Relaxed structures: P63/mmc WSe2(0001) on R-3m B6P(0001)

3 cells of WSe2(0001) on 1 of B6P(0001), with [01-10] along [11-20]; the film is strained by +4.5% and +4.5% in the plane and −1.9% along its normal. The learned potential PET-MAD placed the film on the substrate, for up to three pairs of terminations. DFT then relaxed up to 6 Å on each side of the interface, with the rest of the substrate held and the rest of the film rigid, and the same atoms of each slab alone.

The interface (60 B, 10 P, 24 Se and 12 W atoms), relaxed in r2SCAN+rVV10:
106
Lattice="5.9723 0 0 -2.9861 5.1722 0 0 0 56" pbc="T T F"
B 0 0.937 6.56
B -2.175 4.709 6.553
B 2.179 4.708 6.557
P 2.985 1.721 6.713
B 2.989 3.469 7.45
B 1.473 0.852 7.455
B 4.499 0.851 7.457
B -0.001 1.648 8.117
B -1.56 4.348 8.11
B 1.56 4.348 8.111
P 0 3.45 8.662
B 2.987 4.093 9.147
B 0.932 0.535 9.15
B 5.039 0.537 9.151
B 2.04 1.177 10.314
B 3.93 1.177 10.314
B 2.985 2.813 10.312
P 0 3.447 10.889
B 2.986 0.114 11.36
B 1.591 2.529 11.36
B 4.381 2.529 11.36
B 1.591 0.919 12.033
B 4.381 0.919 12.033
B 2.986 3.335 12.033
P 0 0 12.547
B 2.986 0.641 13.085
B 2.049 2.265 13.085
B 3.924 2.265 13.085
B -0.938 2.907 14.247
B 0.938 2.907 14.247
B 0 4.531 14.247
P 0 0 14.785
B 0 1.837 15.298
B -1.395 4.253 15.298
B 1.395 4.253 15.298
B -1.395 2.643 15.971
B 1.395 2.643 15.971
B 0 5.059 15.971
P 2.986 1.724 16.485
B 0 2.365 17.023
B -0.937 3.989 17.023
B 0.937 3.989 17.023
B 0 1.083 18.185
B -2.049 4.631 18.185
B 2.049 4.631 18.185
P 2.986 1.724 18.723
B 1.395 0.805 19.236
B 4.577 0.805 19.236
B 2.986 3.562 19.236
B 0 1.611 19.909
B -1.591 4.367 19.909
B 1.591 4.367 19.909
P 0 3.448 20.409
B 5.029 0.533 20.963
B 0.933 0.55 20.964
B 2.996 4.089 20.964
B 2.039 1.207 22.131
B 3.907 1.162 22.13
B 3.012 2.802 22.13
P 0 3.448 22.643
B 2.933 0.093 23.18
B 4.426 2.493 23.18
B 1.601 2.586 23.182
B 4.39 0.831 23.823
B 1.512 0.956 23.826
B 3.058 3.385 23.825
P -2.986 5.171 24.459
B 2.911 0.757 24.811
B 3.864 2.14 24.812
B 2.19 2.274 24.814
Se -1.02 1.791 26.785
Se 1.946 3.377 26.795
Se -0.914 5.158 26.786
W 4.016 0.031 28.42
W 1 1.662 28.424
W 3.957 3.461 28.419
Se -0.995 1.749 30.031
Se 1.974 3.428 30.018
Se -0.963 5.152 30.032
Se 1 1.721 33.239
Se -1.986 3.445 33.239
Se 1 5.169 33.239
W -0.991 1.722 34.856
W 1.995 3.446 34.856
W -0.991 5.17 34.856
Se 1 1.722 36.474
Se -1.986 3.446 36.474
Se 1 5.17 36.474
Se -0.993 1.722 39.653
Se 1.993 3.447 39.653
Se -0.993 5.171 39.653
W 0.999 1.722 41.27
W -1.987 3.446 41.27
W 0.999 5.17 41.27
Se -0.993 1.721 42.887
Se 1.994 3.445 42.887
Se -0.993 5.169 42.887
Se 1.011 1.721 46.236
Se -1.975 3.445 46.236
Se 1.011 5.169 46.236
W -0.982 1.721 47.849
W 2.005 3.445 47.849
W -0.982 5.169 47.849
Se 1.011 1.72 49.465
Se -1.975 3.445 49.465
Se 1.011 5.169 49.465

The strained slab of P63/mmc WSe2(0001) alone (24 Se and 12 W atoms), relaxed in r2SCAN+rVV10:
36
Lattice="5.9723 0 0 -2.9861 5.1722 0 0 0 35.84" pbc="T T F"
Se 1.978 0.022 6.555
Se -1.008 1.746 6.555
Se 1.978 3.47 6.555
W 3.969 0.021 8.17
W 0.983 1.746 8.17
W -2.003 3.47 8.17
Se 1.978 0.021 9.787
Se -1.008 1.746 9.787
Se 1.978 3.469 9.787
Se 3.972 0.008 13.098
Se 0.986 1.732 13.098
Se 3.972 3.456 13.098
W 1.981 0.008 14.716
W 4.968 1.732 14.716
W 1.981 3.456 14.716
Se 3.972 0.008 16.333
Se 0.986 1.732 16.333
Se 3.972 3.456 16.333
Se 1.98 0.009 19.512
Se 4.966 1.733 19.512
Se 1.98 3.457 19.512
W 3.971 0.008 21.129
W 0.985 1.732 21.129
W 3.971 3.457 21.129
Se 1.98 0.007 22.747
Se 4.966 1.732 22.747
Se 1.98 3.456 22.747
Se 3.984 0.008 26.095
Se 0.998 1.732 26.095
Se -1.989 3.456 26.095
W 1.991 0.007 27.708
W -0.995 1.731 27.708
W 1.991 3.455 27.708
Se 3.984 0.007 29.324
Se 0.997 1.731 29.324
Se -1.989 3.455 29.324
